Relaxed crystal structures

RbFe(SeO3)(SeO4) (R-3m), relaxed in r2SCAN+U:
{"group": "R-3m", "cell": {"a": 5.447, "c": 40.844}, "sites": [["Rb", "3a", 0, 0, 0], ["Rb", "3b", 0, 0, 0.5], ["Fe", "6c", 0, 0, 0.0982], ["Se", "6c", 0, 0, 0.2289], ["Se", "6c", 0, 0, 0.385], ["O", "6c", 0, 0, 0.3455], ["O", "18h", 0.1593, 0.8407, 0.791], ["O", "18h", 0.1646, 0.8354, 0.6012]]}

FeO (P2), relaxed in r2SCAN+U:
{"group": "P2", "cell": {"a": 5.385, "b": 3.058, "c": 10.094, "beta": 97.55}, "sites": [["Fe", "2e", 0.872, -0.0282, 0.124], ["Fe", "2e", 0.625, 0, 0.3751], ["Fe", "2e", 0.3747, 0.4573, 0.126], ["Fe", "2e", 0.1254, 0.5165, 0.3749], ["O", "1a", 0, 0.4166, 0], ["O", "2e", 0.7474, 0.5354, 0.2511], ["O", "1d", 0.5, 0.4596, 0.5], ["O", "1c", 0.5, 0.9133, 0], ["O", "2e", 0.2479, -0.0128, 0.2497], ["O", "1b", 0, 0.0575, 0.5]]}
